Relaxed crystal structures

(NH4)2PdCl6 (Fm-3m), relaxed in HSE06+D3:
{"group": "Fm-3m", "cell": {"a": 9.703}, "sites": [["N", "8c", 0.25, 0.25, 0.25], ["H", "32f", 0.3108, 0.3108, 0.3108], ["Pd", "4a", 0, 0, 0], ["Cl", "24e", 0.238, 0, 0]]}

(NH4)2PdCl4 (P422), relaxed in HSE06+D3:
{"group": "P422", "cell": {"a": 7.175, "c": 4.115}, "sites": [["Pd", "1a", 0, 0, 0], ["Cl", "4j", 0.2273, 0.2273, 0], ["N", "2f", 0.5, 0, 0.5], ["H", "8p", 0.5828, 0.082, 0.6445]]}

NH4NO2 (Imm2), relaxed in HSE06+D3:
{"group": "Imm2", "cell": {"a": 4.093, "b": 5.093, "c": 8.222}, "sites": [["N", "2a", 0, 0, -0.0995], ["O", "4d", 0, 0.207, 0.82], ["N", "2a", 0, 0, 0.5], ["H", "4d", 0, 0.1576, 0.5775], ["H", "4c", 0.2048, 0, 0.4282]]}

K5(NO2)(OH)4 (P1), relaxed in HSE06+D3:
{"group": "P1", "cell": {"a": 10.034, "b": 3.938, "c": 6.002, "alpha": 90.08, "beta": 94.09, "gamma": 77.95}, "sites": [["K", "1a", 0, 0, 0], ["K", "1a", 0.2775, 0.3709, 0.3216], ["K", "1a", 0.3649, 0.8199, 0.837], ["K", "1a", 0.6284, 0.1878, 0.0954], ["K", "1a", 0.7265, 0.6182, 0.6201], ["O", "1a", 0.1882, 0.4124, 0.9171], ["O", "1a", 0.4676, 0.7473, 0.2797], ["O", "1a", 0.5316, 0.2077, 0.6567], ["O", "1a", 0.8077, 0.592, 0.0241], ["H", "1a", 0.1365, 0.4072, 0.7771], ["H", "1a", 0.4895, 0.885, 0.4052], ["H", "1a", 0.5117, 0.3709, 0.5326], ["H", "1a", 0.8459, 0.616, 0.1727], ["N", "1a", -0.0038, 0.092, 0.5301], ["O", "1a", 0.1048, 0.9631, 0.4467], ["O", "1a", 0.8919, 0.0073, 0.4436]]}

Ba3N2O2(OH)4 (P-1), relaxed in HSE06+D3:
{"group": "P-1", "cell": {"a": 4.535, "b": 4.09, "c": 11.251, "alpha": 81.79, "beta": 74.88, "gamma": 88.24}, "sites": [["Ba", "1a", 0, 0, 0], ["Ba", "2i", 0.5465, 0.376, 0.3264], ["O", "2i", 0.4751, 0.9107, 0.1733], ["O", "2i", 1.0696, 0.4235, 0.1543], ["H", "2i", 0.3165, 1.0765, 0.1717], ["H", "2i", 1.2177, 0.5843, 0.1599], ["N", "2i", 0.0398, 0.908, 0.4582], ["O", "2i", 0.8025, 0.7976, 0.427]]}

Ba2(NO2)(OH)3 (Amm2), relaxed in HSE06+D3:
{"group": "Amm2", "cell": {"a": 3.764, "b": 11.737, "c": 6.846}, "sites": [["Ba", "4e", 0.5, 0.3306, 0], ["O", "2a", 0, 0, 0.54], ["H", "2a", 0, 0, 0.6807], ["O", "4d", 0, 0.2844, 0.718], ["H", "4d", 0, 0.3535, 0.6424], ["N", "2b", 0.5, 0, 0.0028], ["O", "4e", 0.5, 0.0894, 0.9059]]}

C4H2N2 (P-1), relaxed in HSE06+D3:
{"group": "P-1", "cell": {"a": 6.928, "b": 4.914, "c": 3.752, "alpha": 101.39, "beta": 60.64, "gamma": 74.59}, "sites": [["C", "2i", 0.119, 0.9661, -0.1314], ["C", "2i", 0.2149, 0.1683, -0.034], ["N", "2i", 0.2971, 0.3283, 0.0388], ["H", "2i", 0.2478, 0.7569, -0.4276]]}

C4H7N5 (Cm), relaxed in HSE06+D3:
{"group": "Cm", "cell": {"a": 6.769, "b": 10.648, "c": 4.145, "beta": 102.44}, "sites": [["C", "2a", 0.1625, 0, 0.217], ["N", "4b", 0.087, 0.112, 0.1117], ["C", "4b", -0.0744, 0.1109, -0.1397], ["C", "2a", -0.1562, 0, -0.2872], ["H", "2a", -0.2866, 0, -0.4899], ["N", "2a", 0.3383, 0, 0.4468], ["H", "4b", 0.3808, 0.0814, 0.5653], ["N", "4b", -0.1548, 0.226, -0.2438], ["H", "4b", -0.1689, 0.283, -0.054], ["H", "4b", -0.2869, 0.2232, -0.4129]]}

Rb5(NO2)(OH)4 (P1), relaxed in HSE06+D3:
{"group": "P1", "cell": {"a": 10.544, "b": 4.193, "c": 6.136, "alpha": 90.46, "beta": 94.08, "gamma": 77.71}, "sites": [["Rb", "1a", 0, 0, 0], ["Rb", "1a", 0.2739, 0.3832, 0.3361], ["Rb", "1a", 0.3679, 0.825, 0.8395], ["Rb", "1a", 0.6288, 0.1942, 0.1127], ["Rb", "1a", 0.7305, 0.6245, 0.6204], ["O", "1a", 0.1899, 0.4158, 0.9132], ["O", "1a", 0.4628, 0.757, 0.2987], ["O", "1a", 0.5378, 0.2115, 0.6569], ["O", "1a", 0.8079, 0.5961, 0.0412], ["H", "1a", 0.1389, 0.4096, 0.7781], ["H", "1a", 0.4883, 0.892, 0.4152], ["H", "1a", 0.5142, 0.3737, 0.542], ["H", "1a", 0.8494, 0.6178, 0.1831], ["N", "1a", -0.007, 0.1148, 0.5259], ["O", "1a", 0.0995, 0.9811, 0.458], ["O", "1a", 0.8972, 0.0117, 0.4492]]}

K5(NO2)(OH)4 (P1), relaxed in HSE06+D3:
{"group": "P1", "cell": {"a": 7.868, "b": 3.744, "c": 9.427, "alpha": 77.11, "beta": 111.26, "gamma": 76.59}, "sites": [["K", "1a", 0.5, 0.5, 0.5], ["K", "1a", 0.3165, 0.2944, 0.1421], ["K", "1a", 0.4974, 0.8095, 0.8597], ["K", "1a", 0.9153, 0.9231, 0.2529], ["K", "1a", -0.0229, 0.1883, 0.6218], ["O", "1a", 0.1968, 0.1995, 0.3782], ["O", "1a", 0.2637, 0.5013, 0.6657], ["O", "1a", 0.5854, 0.6671, 0.1657], ["O", "1a", 0.7134, 0.9458, 0.4397], ["H", "1a", 0.2167, 0.2749, 0.4729], ["H", "1a", 0.23, 0.7241, 0.5734], ["H", "1a", 0.6363, 0.4342, 0.2594], ["H", "1a", 0.6704, 0.8496, 0.3504], ["N", "1a", 0.8974, 0.1679, -0.0584], ["O", "1a", 0.0603, 1.0282, -0.0523], ["O", "1a", 0.7566, 0.2158, 0.8151]]}

K5(NO2)(OH)4 (P1), relaxed in HSE06+D3:
{"group": "P1", "cell": {"a": 3.938, "b": 3.943, "c": 15.417, "alpha": 81.29, "beta": 97.21, "gamma": 90.76}, "sites": [["K", "1a", 0, 0, 0], ["K", "1a", 0.3691, 0.2426, 0.3024], ["K", "1a", -0.0569, 0.6548, 0.456], ["K", "1a", 1.0329, 0.0443, 0.6447], ["K", "1a", 0.6149, 0.4444, 0.7984], ["O", "1a", 0.8688, 0.751, 0.2922], ["O", "1a", 0.4618, 0.1041, 0.4894], ["O", "1a", 0.5259, 0.5361, 0.6314], ["O", "1a", 0.0922, -0.0366, 0.8294], ["H", "1a", 0.8188, 0.7713, 0.2292], ["H", "1a", 0.4813, 0.2502, 0.5348], ["H", "1a", 0.5025, 0.7178, 0.5807], ["H", "1a", 0.2428, -0.1893, 0.8706], ["N", "1a", 0.5617, 0.5267, 0.0743], ["O", "1a", 0.3708, 0.3532, 0.1189], ["O", "1a", 0.5252, 0.4943, 0.9925]]}
